Relaxed point defects in CsHfAgTe3 (Cmcm)

Each is one defect in a periodic cell, named by the atoms that it adds and removes. Nearby atoms may have rearranged, and its site needn't be the most stable one. Unless it was free, the lattice is the bulk crystal's, which may come from another functional.

One Ag vacancy (Ag9Cs10Hf10Te30), relaxed in r2SCAN+rVV10:
59
Lattice="0 0 11.1726 -10.5349 -8.3672 0 0 -16.7345 22.3452" pbc="T T T"
Cs -4.148 -4.207 2.793
Te -8.432 -10.349 5.2
Te -2.103 -1.982 5.2
Hf -6.308 -8.348 5.587
Te -4.191 -6.374 5.956
Cs -8.427 -12.598 8.379
Te -6.322 -9.403 8.379
Ag -8.438 -7.623 8.379
Ag -4.213 -7.626 8.379
Cs -2.108 -4.231 8.379
Te 0 -1.045 8.379
Te -4.191 -6.374 10.803
Te 0 -6.371 10.765
Hf -2.072 -8.406 11.2
Hf -6.308 -8.348 11.172
Te -4.245 -10.366 11.57
Te -8.432 -10.349 11.559
Te -2.103 -1.982 11.559
Te -8.64 -15.828 13.966
Cs -6.387 -12.574 13.966
Ag -8.42 -9.074 13.966
Ag -4.131 -9.047 13.966
Te -1.895 -7.461 13.966
Te -6.299 -7.31 13.966
Cs 0 -4.162 13.966
Te 0 -10.303 16.229
Te -4.245 -10.366 16.362
Hf -8.463 -16.773 16.732
Hf -2.072 -8.406 16.732
Te -6.344 -14.741 17.128
Te 0 -6.371 17.166
Te -8.414 -17.8 19.552
Te -4.213 -17.77 19.552
Ag -6.322 -15.993 19.552
Ag -2.097 -15.99 19.552
Cs -4.228 -12.596 19.552
Cs 0 -12.508 19.552
Te -2.121 -9.432 19.552
Ag 0 -7.679 19.552
Te -8.428 -23.089 21.962
Te -6.344 -14.741 21.976
Te -2.107 -14.721 21.962
Hf -4.227 -16.716 22.344
Hf 0 -16.721 22.346
Hf -8.463 -16.773 22.372
Te -6.29 -18.733 22.742
Te 0 -10.303 22.875
Cs -8.422 -20.833 25.138
Ag -6.404 -17.415 25.138
Ag -2.115 -17.441 25.138
Te -4.236 -15.677 25.138
Te 0 -15.663 25.138
Cs -2.113 -12.466 25.138
Te -6.29 -18.733 27.534
Hf -4.227 -16.716 27.932
Hf 0 -16.721 27.931
Te -8.428 -23.089 28.315
Te -2.107 -14.721 28.315
Cs -6.307 -20.963 30.725
